Relaxed point defects in Cu2MoO4 (Fddd)

Each is one defect in a periodic cell, named by the atoms that it adds and removes. Nearby atoms may have rearranged, and its site needn't be the most stable one. Unless it was free, the lattice is the bulk crystal's, which may come from another functional.

Sb in place of one Mo atom (Cu20Mo9O40Sb, atomic moments summing to 1 μB), loosely relaxed in r2SCAN:
70
Lattice="0 0 9.9495 -8.9169 -4.63 4.9747 4.4584 -9.26 4.9747" pbc="T T T"
O -2.341 -2.333 2.208
Cu -1.144 -0.98 2.376
Cu 1.155 -3.588 2.555
O -0.003 -6.779 4.816
O -2.12 -4.921 4.844
Cu 1.279 -8.052 4.933
O -6.92 -4.378 4.866
Cu -3.464 -3.701 4.92
Cu -1.01 -0.964 5.03
Cu -5.606 -5.635 5.073
O 0.127 -2.377 5.14
O 2.073 -4.43 5.21
Mo -3.389 -8.027 6.227
Mo 1.1 -3.369 6.241
O -2.305 -7.058 7.239
O -4.36 -9.006 7.348
O 0.069 -4.319 7.337
Cu -1.211 -5.612 7.374
Cu 1.244 -8.271 7.562
O 2.357 -6.839 7.624
O -4.553 -4.911 7.587
Cu -3.288 -3.611 7.556
O -0.099 -0.276 7.597
O -0.085 -9.494 7.711
O -6.582 -6.856 7.66
O -2.173 -2.194 7.718
Mo -1.101 -10.516 8.736
Mo -5.545 -5.876 8.707
Mo -1.097 -1.223 8.727
O -0.122 -11.533 9.812
O -2.112 -9.553 9.841
O -4.555 -6.886 9.768
O -6.498 -4.844 9.799
O -0.11 -2.241 9.788
O -4.385 -11.717 9.877
Cu -3.411 -8.286 9.895
Cu 1.092 -3.592 9.872
Cu -1.091 -5.64 10.007
Cu -5.605 -10.38 10.05
O 2.145 -8.958 10.081
O 0.102 -7.003 10.111
O -2.414 -4.397 10.091
O -4.446 -2.439 10.143
Sb -3.377 -12.632 11.195
Mo 1.106 -8.009 11.171
Mo -3.379 -3.385 11.191
O 0.113 -9.072 12.178
Cu -1.181 -10.337 12.307
O -6.78 -7.015 12.264
O 2.061 -7.015 12.292
Cu -5.622 -5.622 12.376
O -4.287 -4.383 12.362
O -2.344 -11.727 12.517
Cu -3.159 -8.341 12.526
O -4.262 -13.647 12.55
O -4.553 -9.51 12.552
O -0.175 -4.814 12.583
O -2.033 -6.929 12.663
Mo -5.543 -10.48 13.664
Mo -1.079 -5.861 13.7
Cu -3.336 -12.831 14.451
O -4.545 -11.469 14.738
O -6.518 -9.47 14.753
O 2.446 -9.437 14.811
Cu -1.259 -10.416 14.954
O -2.47 -9.06 15.049
O -4.415 -6.996 15.171
Cu -5.682 -10.257 17.379
O -2.085 -11.496 17.581
Cu -3.198 -12.949 17.869
